Relaxed surfaces of GdBiCr2O6 (Pmn21)

Miller indices refer to the conventional cell with roughly a = 7.7 Å, b = 5.5 Å, c = 5.3 Å. A slab's termination, or an adsorbate's site, needn't be the most stable one. Unless it was free, the lattice is the bulk crystal's, which may come from another functional.

A (010) slab (4 Bi, 8 Cr, 4 Gd and 24 O atoms), relaxed in r2SCAN:
40
Lattice="5.3538 0 0 0 7.6652 0 0 0 25.9138" pbc="T T F"
O 3.622 2.113 7.891
O 3.622 5.548 7.886
Bi 2.693 0.001 8.306
O 0.456 3.829 8.668
Cr 5.201 1.99 8.87
Cr 5.199 5.667 8.865
O 4.764 7.662 8.942
Gd 2.696 3.834 9.012
O 1.631 1.469 9.87
O 1.632 6.196 9.868
O 4.344 2.221 10.514
O 4.344 5.445 10.513
Gd 0.139 0 11.209
O 2.232 3.836 11.332
Cr 2.696 1.903 11.547
Cr 2.696 5.769 11.547
O 3.216 0.004 11.718
Bi 0.031 3.833 11.912
O 1.054 1.576 12.652
O 1.057 6.095 12.655
O 3.731 2.262 13.261
O 3.733 5.409 13.26
Bi 2.708 0.004 14.001
O 0.539 3.834 14.195
Cr 0.019 1.935 14.366
Cr 0.019 5.734 14.366
O 4.909 0.001 14.581
Gd 2.815 3.838 14.705
O 1.666 1.616 15.4
O 1.667 6.058 15.402
O 4.308 2.368 16.044
O 4.309 5.307 16.046
Gd 0.019 0.003 16.901
Cr 2.524 1.847 17.044
O 2.087 3.84 16.972
Cr 2.522 5.835 17.049
O 3.133 0.009 17.246
Bi 0.016 3.836 17.607
O 0.945 1.725 18.022
O 0.945 5.954 18.028

A (110) slab (6 Bi, 12 Cr, 6 Gd and 36 O atoms), relaxed in r2SCAN:
60
Lattice="5.3538 0 0 0 9.4673 0 0 0 29.3201" pbc="T T F"
Bi 2.626 8.375 7.728
O 1.866 0.966 8.153
O 4.644 8.747 8.167
O 3.535 6.379 8.453
Cr 5.121 7.068 9.15
Cr 2.594 2.256 9.26
O 1.634 8.057 9.676
Gd 0.194 0.528 9.871
O 0.462 5.503 10.018
O 1.028 2.674 10.136
O 3.613 3.622 10.232
O 3.319 0.948 10.372
Gd 2.668 5.701 10.408
O 4.336 7.835 10.667
Cr 5.314 4.007 11.163
Cr 2.718 8.756 11.33
O 1.071 0.161 11.974
Bi 2.682 2.358 12.26
O 2.214 7.095 12.261
O 1.558 4.412 12.395
O 4.26 5.226 12.378
O 4.904 2.539 12.527
Bi 5.33 7.317 12.701
O 3.734 9.381 12.888
Cr 0.003 0.873 13.524
Cr 2.683 5.628 13.513
O 1.556 1.856 14.298
Gd 0.09 3.886 14.353
O 1.056 6.001 14.629
O 0.503 8.757 14.621
O 3.18 4.12 14.7
O 3.733 6.876 14.692
O 4.233 1.554 15.023
Gd 2.767 8.991 14.967
Cr 2.68 2.536 15.796
Cr 0.006 7.249 15.807
O 1.056 3.496 16.432
Bi 2.652 5.56 16.619
O 2.227 0.871 16.793
O 1.583 7.651 16.942
O 4.235 8.465 16.926
Bi 0.006 1.051 17.059
O 4.89 5.782 17.059
O 3.746 3.249 17.347
Cr 0.041 4.121 17.99
Cr 2.637 8.87 18.157
O 1.658 5.043 18.654
O 0.641 2.462 18.948
Gd 5.344 7.176 18.912
O 0.936 9.256 19.088
O 3.703 0.736 19.186
O 3.138 7.374 19.303
Gd 2.869 2.881 19.449
O 4.31 4.819 19.644
Cr 5.27 1.153 20.059
Cr 2.443 5.81 20.171
O 0.857 6.498 20.867
O 4.542 2.443 21.167
O 1.966 4.131 21.154
Bi 5.302 4.502 21.592

A (120) slab (8 Bi, 16 Cr, 8 Gd and 48 O atoms), relaxed in r2SCAN:
80
Lattice="5.3538 0 0 0 16.3086 0 0 0 27.6511" pbc="T T F"
Bi 2.628 15.572 7.693
O 3.521 13.447 7.85
O 4.657 15.792 8.201
O 1.875 1.144 8.67
Cr 5.107 13.916 8.697
O 3.599 10.24 8.988
O 0.42 12.12 9.11
Gd 2.634 12.21 9.498
O 1.632 14.736 9.469
Cr 5.176 10.484 9.949
Cr 2.6 2.09 10.083
Bi 2.686 8.413 10.115
Gd 0.202 0.245 10.187
O 3.633 6.312 10.435
O 4.35 14.28 10.359
O 4.758 8.657 10.705
O 3.331 0.525 10.783
O 1.041 2.257 11.053
O 1.615 10.376 11.074
Cr 2.735 14.962 11.248
Cr 5.211 6.785 11.318
O 3.63 3.145 11.409
O 4.323 11.276 11.412
O 2.239 13.087 11.652
O 0.489 5.043 11.806
O 1.639 7.617 12.1
O 1.066 15.614 12.098
Gd 2.736 5.134 12.154
Bi 0.027 13.266 12.203
Cr 5.34 3.25 12.438
Cr 2.695 11.347 12.508
Gd 0.134 9.459 12.83
O 4.329 7.136 12.933
O 3.758 15.155 12.927
Bi 2.714 1.431 12.975
O 4.923 1.466 13.343
O 3.225 9.634 13.313
O 1.571 3.307 13.729
O 1.058 11.424 13.664
Cr 2.7 7.808 13.831
Cr 0.023 15.891 13.82
O 4.248 4.083 13.923
O 3.734 12.274 13.987
O 2.246 5.924 14.308
O 0.547 14.065 14.337
O 1.652 0.254 14.718
Bi 0.038 5.959 14.676
O 1.081 8.544 14.724
Gd 2.81 14.24 14.82
Cr 0.018 12.352 15.143
Cr 2.663 4.139 15.213
Bi 2.703 10.432 15.448
Gd 0.059 2.256 15.497
O 3.742 8.084 15.553
O 4.316 16.081 15.551
O 3.165 2.347 15.846
O 4.915 10.612 15.998
O 0.952 4.245 16.242
O 1.645 12.423 16.24
Cr 2.534 0.606 16.333
Cr 0.058 8.737 16.403
O 3.717 5.132 16.599
O 4.291 13.323 16.577
O 0.654 6.865 16.868
O 2.08 15.041 16.946
O 0.955 1.077 17.217
O 1.672 9.419 17.292
Gd 2.878 7.145 17.463
Bi 0.008 15.285 17.536
Cr 5.277 5.3 17.568
Cr 2.499 13.215 17.702
O 4.308 8.963 18.181
Gd 5.31 11.489 18.151
O 3.096 11.578 18.54
O 0.922 13.459 18.663
O 4.552 6.246 18.981
Cr 2.429 9.783 18.954
O 1.98 7.907 19.45
O 0.844 10.252 19.801
Bi 5.304 8.127 19.957

A (001) slab (4 Bi, 8 Cr, 4 Gd and 24 O atoms), relaxed in r2SCAN with the first 16 atoms held:
40
Lattice="5.5499 0 0 -0.0067 7.6652 0 0 0 25.5554" pbc="T T F"
O 4.322 0.003 10.992
Bi 1.667 3.834 11.425
Gd 1.062 0.001 11.548
Cr 4.152 1.925 11.463
Cr 4.15 5.745 11.464
O 4.035 3.835 11.973
O 2.491 1.56 12.512
O 2.485 6.104 12.51
O 5.315 1.565 13.044
O 5.312 6.099 13.044
O 1.225 3.83 13.669
Cr 1.395 1.908 14.14
Cr 1.39 5.753 14.141
Bi 3.873 7.664 14.102
Gd 4.485 3.832 14.225
O 1.505 7.662 14.65
O 5.228 1.838 7.857
O 5.226 5.826 7.852
O 1.345 3.83 8.441
Bi 4.364 7.663 8.636
Gd 4.489 3.832 8.827
Cr 1.29 1.982 8.89
Cr 1.286 5.677 8.886
O 1.087 7.662 9.221
O 3.027 2.26 9.871
O 3.025 5.407 9.868
O 0.242 2.288 10.44
O 0.239 5.378 10.439
O 3.143 2.113 15.018
O 3.141 5.55 15.017
O 0.24 2.345 15.827
O 0.236 5.32 15.827
O 4.348 0.002 16.625
Cr 3.855 1.939 16.725
Cr 3.85 5.729 16.726
Gd 1.105 0.001 16.817
O 3.519 3.835 16.997
Bi 1.339 3.833 17.329
O 2.279 1.676 17.68
O 2.271 5.991 17.678
